Relaxed surfaces of ReB3 (P-3m1)

Miller indices refer to the conventional cell with roughly a = 2.9 Å, c = 9.2 Å. A slab's termination, or an adsorbate's site, needn't be the most stable one. Unless it was free, the lattice is the bulk crystal's, which may come from another functional.

A (10-10) slab (30 B and 10 Re atoms), relaxed in r2SCAN:
40
Lattice="2.9175 0 0 0 9.1162 0 0 0 25.4687" pbc="T T F"
B 1.459 4.087 7.29
B 1.459 5.742 7.308
Re 1.459 1.855 7.422
B 1.459 8.787 7.387
B 0 0.343 8.016
B 0 3.331 8.063
B 0 5.023 8.07
Re 0 7.236 8.097
Re 0 1.865 9.782
B 0 4.095 9.799
B 0 5.791 9.78
B 0 8.765 9.773
B 1.459 0.363 10.624
B 1.459 3.322 10.638
B 1.459 5.016 10.626
Re 1.459 7.263 10.603
Re 1.459 1.854 12.328
B 1.459 4.096 12.313
B 1.459 5.803 12.304
B 1.459 8.751 12.305
Re 0 7.263 13.141
B 0 0.366 13.164
B 0 3.314 13.165
B 0 5.02 13.155
B 0 4.101 14.843
B 0 5.794 14.831
B 0 8.753 14.845
Re 0 1.853 14.866
B 1.459 0.351 15.696
B 1.459 3.325 15.689
B 1.459 5.021 15.67
Re 1.459 7.251 15.687
Re 1.459 1.88 17.371
B 1.459 4.094 17.398
B 1.459 5.785 17.406
B 1.459 8.773 17.453
Re 0 7.261 18.047
B 0 0.329 18.082
B 0 3.374 18.161
B 0 5.03 18.179

A (10-11) slab (30 B and 10 Re atoms), relaxed in r2SCAN:
40
Lattice="2.9175 0 0 1.4588 9.4599 0 0 0 26.8422" pbc="T T F"
B 1.459 5.08 7.65
B 2.918 4.326 7.916
B 1.459 8.16 8.141
Re 2.918 6.507 8.524
Re 2.918 0.806 8.764
B 2.918 8.66 8.9
B 2.918 3.018 9.143
B 2.918 4.628 9.707
B 1.459 2.098 9.759
B 1.459 3.692 10.323
B 2.918 7.544 10.474
Re 1.459 5.872 10.904
Re 1.459 0.229 11.047
B 1.459 8.015 11.478
B 1.459 2.385 11.656
B 1.459 4.012 12.135
B 2.918 1.412 12.261
B 2.918 3.035 12.748
B 1.459 6.861 12.915
Re 2.918 5.202 13.33
Re 1.459 8.994 13.513
B 2.918 7.335 13.927
B 2.918 1.701 14.095
B 2.918 3.324 14.582
B 1.459 0.724 14.707
B 1.459 2.352 15.187
B 2.918 6.181 15.364
Re 1.459 4.507 15.795
Re 2.918 8.324 15.938
B 1.459 6.652 16.368
B 1.459 1.044 16.519
B 2.918 0.108 17.135
B 1.459 2.638 17.083
B 2.918 1.718 17.699
B 1.459 5.536 17.943
Re 2.918 3.93 18.078
Re 1.459 7.689 18.318
B 2.918 6.036 18.702
B 2.918 0.41 18.926
B 2.918 9.116 19.192

A (01-11) slab (30 B and 10 Re atoms), relaxed in r2SCAN with the first 14 atoms held:
40
Lattice="2.9175 0 0 -1.4588 9.4599 0 0 0 26.5234" pbc="T T F"
B 1.459 4.32 11.17
B 0 0.55 11.341
B 1.459 1.474 11.959
B 1.459 7.164 12.13
B 1.459 5.528 12.583
Re 0 8.798 12.551
Re 1.459 3.361 13.184
B 0 6.631 13.151
B 0 4.995 13.605
B 1.459 1.225 13.776
B 0 2.149 14.394
B 0 7.839 14.565
Re 0 0.013 14.986
B 0 6.203 15.018
B 1.46 5.853 7.304
B 1.459 4.155 7.728
Re 0.001 7.387 7.789
B 0.001 5.291 8.143
Re 1.46 2.082 8.447
B 0.001 3.687 8.687
B 0.001 9.359 8.848
B 0.001 0.771 9.46
B 0.001 6.492 9.687
Re 1.46 8.127 10.124
B 0 4.848 10.161
Re 0 2.685 10.725
B 1.459 5.947 10.698
Re 0 4.037 15.614
B 1.458 7.32 15.57
B 1.459 5.69 16.028
B 0 1.879 16.218
B 1.459 2.785 16.815
B 1.458 8.505 17.061
Re 1.458 0.634 17.35
B 1.459 6.859 17.511
Re 1.458 4.722 17.985
B 0 7.976 17.994
B 0 6.357 18.418
B 1.458 2.557 18.624
B 0 3.28 18.844

A (11-20) slab (48 B and 16 Re atoms), relaxed in r2SCAN:
64
Lattice="5.0533 0 0 0 9.1162 0 0 0 24.7313" pbc="T T F"
B 0.799 0.274 7.329
B 0.828 3.385 7.297
B 4.273 4.069 7.269
B 0.78 5.048 7.269
B 4.226 5.731 7.297
B 4.254 8.843 7.329
Re 4.34 1.872 7.429
Re 0.713 7.244 7.429
B 3.349 0.363 8.701
Re 1.695 1.866 8.688
B 3.362 3.323 8.703
B 1.7 4.094 8.694
B 3.353 5.022 8.694
B 1.692 5.793 8.703
Re 3.359 7.25 8.688
B 1.705 8.753 8.701
B 0.843 0.355 10.168
Re 4.194 1.857 10.183
B 0.846 3.323 10.171
B 4.214 4.096 10.175
B 0.839 5.02 10.175
B 4.207 5.794 10.171
Re 0.86 7.259 10.183
B 4.211 8.761 10.168
B 3.37 0.362 11.636
Re 1.689 1.854 11.618
B 3.373 3.317 11.643
B 1.689 4.097 11.63
B 3.365 5.019 11.63
B 1.68 5.799 11.643
Re 3.364 7.262 11.618
B 1.683 8.755 11.636
B 0.844 0.362 13.095
Re 4.216 1.854 13.113
B 0.846 3.317 13.088
B 4.215 4.097 13.101
B 0.838 5.019 13.101
B 4.207 5.799 13.088
Re 0.837 7.262 13.113
B 4.21 8.755 13.095
Re 1.667 1.857 14.548
Re 3.386 7.259 14.548
B 3.369 0.355 14.563
B 3.372 3.323 14.561
B 1.687 4.096 14.556
B 3.366 5.02 14.556
B 1.681 5.794 14.561
B 1.684 8.761 14.563
B 0.822 0.363 16.03
Re 4.221 1.866 16.043
B 0.835 3.323 16.028
B 4.226 4.094 16.038
B 0.827 5.022 16.038
B 4.218 5.793 16.028
Re 0.832 7.25 16.043
B 4.231 8.753 16.03
Re 1.813 1.872 17.302
Re 3.24 7.244 17.302
B 3.326 0.274 17.402
B 3.354 3.385 17.435
B 1.699 5.731 17.435
B 1.728 8.843 17.402
B 1.747 4.069 17.462
B 3.307 5.048 17.462
